Relaxed point defects in La4O4SeS2 (Amm2)

Each is one defect in a periodic cell, named by the atoms that it adds and removes. Nearby atoms may have rearranged, and its site needn't be the most stable one. Unless it was free, the lattice is the bulk crystal's, which may come from another functional.

As in place of one Se atom (AsLa20O20S10Se4, charge -1), relaxed in r2SCAN:
55
Lattice="-8.5313 -2.0338 6.513 -8.5313 -2.0338 -6.513 8.5313 -8.1352 0" pbc="T T T"
La -4.266 -6.101 -6.413
O -4.262 -8.126 -5.107
O -4.272 -4.076 -5.105
La -2.068 -8.094 -4.134
La -6.467 -4.11 -4.136
As -8.526 -2.034 -2.757
Se -8.489 -6.076 -2.481
Se -0.035 -6.125 -2.483
S -5.189 -10.183 -1.992
S -11.647 -6.093 -1.953
S -5.336 -6.091 -1.995
S -3.188 -6.112 -1.992
S 3.128 -6.112 -1.957
S -3.336 -2.023 -1.989
S -2 -10.176 -1.674
S -6.53 -2.027 -1.667
La -0.003 -8.162 0.024
La -8.542 -8.108 -0.031
La 0.009 -4.097 -0.028
La -8.525 -4.042 0.022
La -4.246 -8.165 0.064
La 4.255 -8.17 0.087
La -12.787 -4.033 0.088
La -4.285 -4.041 0.065
O -8.534 -10.143 1.105
O -10.638 -8.116 1.106
O -6.423 -8.13 1.081
O -2.121 -8.138 1.135
O 6.424 -8.14 1.141
O -14.958 -4.062 1.142
O -6.409 -4.068 1.135
O -2.111 -4.077 1.083
O 2.106 -4.086 1.105
O -0.002 -2.057 1.103
O 2.116 -8.134 1.16
O -8.534 -6.076 1.15
O 0.005 -6.127 1.152
O -10.647 -4.07 1.16
O -8.531 -2.034 1.22
O -4.264 -10.158 1.402
O -4.265 -6.104 1.389
O -4.267 -2.047 1.401
La -6.475 -10.12 2.377
La -6.46 -6.081 2.392
La -2.069 -6.122 2.392
La -2.058 -2.084 2.381
La -2.071 -10.197 2.485
La 2.072 -6.156 2.454
La -10.601 -6.046 2.452
La -6.455 -2.008 2.486
Se -0.163 -8.128 4.047
Se -8.358 -4.076 4.05
S -3.243 -8.126 4.529
S -5.278 -4.081 4.527
La -0.002 -10.168 6.486

As in place of one Se atom (AsLa20O20S10Se4, charge +1), loosely relaxed in r2SCAN:
55
Lattice="-8.5313 -2.0338 6.513 -8.5313 -2.0338 -6.513 8.5313 -8.1352 0" pbc="T T T"
La -4.303 -6.085 -6.435
O -4.306 -8.1 -5.162
O -4.321 -4.071 -5.095
La -2.116 -8.096 -4.146
La -6.538 -4.111 -4.132
As -0.086 -10.171 -2.496
Se -8.599 -6.118 -2.47
Se 0.018 -6.093 -2.47
S -4.106 -10.172 -2.359
S -3.455 -2.029 -2.068
S -5.366 -6.144 -1.985
S -3.218 -6.141 -1.976
S -5.614 -2.039 -1.9
S -2.097 -10.166 -1.453
La -8.575 -8.128 -0.028
La -0.037 -8.103 0.022
La 8.477 -8.136 -0.001
La -8.595 -4.107 0.009
La -0.048 -4.067 -0.034
La -4.246 -8.103 0.134
La 4.225 -8.134 0.099
La -12.82 -4.09 0.149
La -4.324 -4.095 0.088
O -8.582 -10.154 1.143
O -10.68 -8.131 1.093
O -6.44 -8.139 1.057
O 2.09 -8.127 1.128
O 6.372 -8.143 1.133
O -15 -4.054 1.124
O -6.48 -4.093 1.12
O -2.153 -4.068 1.079
O 2.059 -4.07 1.077
O -0.049 -2.044 1.139
O -0.032 -10.172 1.156
O -2.125 -8.094 1.203
O -8.569 -6.119 1.17
O -0.023 -6.082 1.173
O -10.69 -4.108 1.166
O -4.282 -10.157 1.362
O -4.299 -6.106 1.43
O -4.318 -2.073 1.353
La -2.068 -10.175 2.419
La -6.523 -10.126 2.375
La -10.626 -6.124 2.43
La -6.526 -6.111 2.408
La -2.065 -6.07 2.43
La 2.037 -6.075 2.375
La -6.513 -2.062 2.369
La -2.124 -2.073 2.373
Se 0.305 -8.142 4.113
Se -8.692 -4.062 4.063
S -5.239 -8.138 4.478
S -3.305 -4.025 4.513
S -3.093 -8.137 4.571
S -5.453 -4.019 4.555

As in place of one Se atom (AsLa20O20S10Se4, charge +3), loosely relaxed in r2SCAN:
55
Lattice="-8.5313 -2.0338 6.513 -8.5313 -2.0338 -6.513 8.5313 -8.1352 0" pbc="T T T"
La -4.253 -6.104 -6.502
O -4.249 -8.105 -5.167
O -4.231 -4.108 -5.183
La -2.071 -8.087 -4.223
La -6.389 -4.113 -4.204
As 0.147 -10.005 -2.457
Se 0.033 -6.395 -2.42
Se -8.562 -5.907 -2.435
S -4.496 -2.044 -2.392
S -4.596 -10.152 -2.213
S -5.343 -6.064 -1.972
S -3.205 -6.103 -2.001
S -2.491 -10.135 -1.792
S -6.419 -2.08 -1.486
La -8.494 -8.129 -0.05
La 0.019 -4.071 0.004
La -4.176 -8.092 0.121
La 4.256 -8.11 0.133
La -12.739 -4.07 0.096
La -8.539 -4.115 0.129
La 0.026 -8.083 0.188
La -4.288 -4.136 0.152
O -10.615 -8.133 1.034
O -8.507 -10.161 1.113
O -6.376 -8.131 1.052
O 6.428 -8.146 1.106
O -14.908 -4.057 1.086
O -2.105 -4.071 1.071
O 2.136 -4.065 1.078
O -2.075 -8.09 1.232
O 2.163 -8.105 1.201
O -8.52 -6.147 1.23
O -10.65 -4.101 1.197
O -6.42 -4.12 1.22
O -8.513 -2.046 1.237
O 0.024 -2.032 1.175
O -4.199 -10.13 1.324
O 0.032 -6.047 1.258
O -4.27 -2.069 1.308
O -4.245 -6.098 1.466
La -6.382 -10.119 2.284
La -2.084 -2.071 2.328
La -2.044 -10.157 2.431
La -10.608 -6.165 2.382
La -6.459 -6.142 2.447
La 2.128 -6.055 2.433
La -6.43 -2.045 2.436
La -2.03 -6.062 2.481
Se 0.244 -8.113 4.073
Se -8.851 -4.146 4.127
S -5.253 -8.222 4.494
S -3.311 -4.006 4.468
S -3.112 -8.189 4.557
S -5.453 -4.049 4.571
La -8.5 -2.038 6.485

As in place of one Se atom (AsLa20O20S10Se4, atomic moments summing to 0.6 μB), loosely relaxed in r2SCAN:
55
Lattice="-8.5313 -2.0338 6.513 -8.5313 -2.0338 -6.513 8.5313 -8.1352 0" pbc="T T T"
La -4.292 -6.106 -6.421
O -4.283 -8.121 -5.116
O -4.291 -4.072 -5.115
La -2.091 -8.106 -4.115
La -6.482 -4.119 -4.144
Se -8.596 -6.102 -2.469
Se -0.052 -6.095 -2.481
As -8.366 -2.03 -2.489
S -4.998 -10.18 -2.147
S -5.402 -6.102 -1.972
S -3.254 -6.103 -1.998
S 3.154 -6.111 -1.974
S -5.435 -2.035 -1.957
S -3.261 -2.023 -2.006
S -1.936 -10.153 -1.717
La -8.566 -8.132 -0.038
La -0.035 -8.11 0.019
La 8.512 -8.133 -0.002
La -8.571 -4.069 0.02
La -0.018 -4.083 0.001
La -4.264 -8.16 0.059
La 4.245 -8.134 0.13
La -4.308 -4.082 0.11
La -12.81 -4.035 0.073
O -10.659 -8.132 1.088
O -6.437 -8.132 1.053
O -2.138 -8.111 1.127
O 2.093 -8.134 1.115
O -8.553 -6.109 1.149
O -14.968 -4.05 1.107
O -10.674 -4.078 1.132
O -6.45 -4.068 1.139
O -2.132 -4.076 1.095
O 2.088 -4.098 1.107
O -8.561 -10.157 1.151
O -0.002 -10.157 1.17
O 6.412 -8.14 1.164
O -0.018 -6.101 1.177
O -0.028 -2.037 1.162
O -4.268 -10.157 1.384
O -4.298 -6.111 1.407
O -4.285 -2.056 1.392
La -2.053 -10.156 2.405
La -6.486 -10.112 2.367
La -10.612 -6.099 2.397
La -6.505 -6.102 2.393
La -2.076 -6.11 2.423
La 2.053 -6.147 2.446
La -2.103 -2.072 2.397
La -6.48 -2.005 2.444
Se -0.036 -8.142 4.051
Se -8.626 -4.072 4.059
S -3.219 -8.147 4.532
S -3.283 -4.06 4.514
S -5.432 -4.075 4.56

As in place of one Se atom (AsLa20O20S10Se4, charge +2, atomic moments summing to 0.6 μB), loosely relaxed in r2SCAN:
55
Lattice="-8.5313 -2.0338 6.513 -8.5313 -2.0338 -6.513 8.5313 -8.1352 0" pbc="T T T"
La -4.301 -6.094 -6.481
O -4.314 -8.094 -5.184
O -4.31 -4.088 -5.13
La -2.147 -8.094 -4.201
La -6.498 -4.111 -4.173
As -0.19 -10.165 -2.484
Se 0.032 -6.209 -2.453
Se -8.584 -5.997 -2.464
S -4.059 -10.159 -2.39
S -3.639 -2.045 -2.122
S -3.192 -6.151 -1.983
S -5.339 -6.131 -2.002
S -5.778 -2.047 -1.866
S -2.128 -10.156 -1.447
La -0.045 -4.07 -0.052
La -8.566 -8.127 -0.033
La 8.485 -8.133 -0.02
La -4.244 -8.08 0.146
La -0.012 -8.094 0.091
La 4.203 -8.139 0.089
La -12.808 -4.102 0.141
La -8.576 -4.124 0.08
La -4.344 -4.104 0.089
O -8.572 -10.16 1.148
O -10.68 -8.132 1.074
O -6.436 -8.136 1.055
O 6.367 -8.148 1.085
O -14.983 -4.057 1.113
O -2.155 -4.067 1.059
O 2.065 -4.066 1.058
O -0.039 -2.042 1.138
O -0.03 -10.175 1.189
O -2.115 -8.091 1.214
O 2.099 -8.117 1.168
O -8.568 -6.137 1.207
O -0.021 -6.067 1.199
O -10.689 -4.112 1.17
O -6.476 -4.11 1.162
O -4.279 -10.152 1.324
O -4.329 -2.079 1.337
O -4.293 -6.104 1.439
La -6.483 -10.127 2.339
La -2.15 -2.075 2.319
La -2.091 -10.175 2.423
La -10.644 -6.134 2.43
La -6.513 -6.128 2.436
La -2.073 -6.064 2.444
La 2.051 -6.057 2.385
La -6.503 -2.064 2.391
Se 0.322 -8.113 4.111
Se -8.731 -4.086 4.063
S -5.219 -8.168 4.46
S -3.301 -4.005 4.495
S -3.074 -8.146 4.571
S -5.448 -4.018 4.551
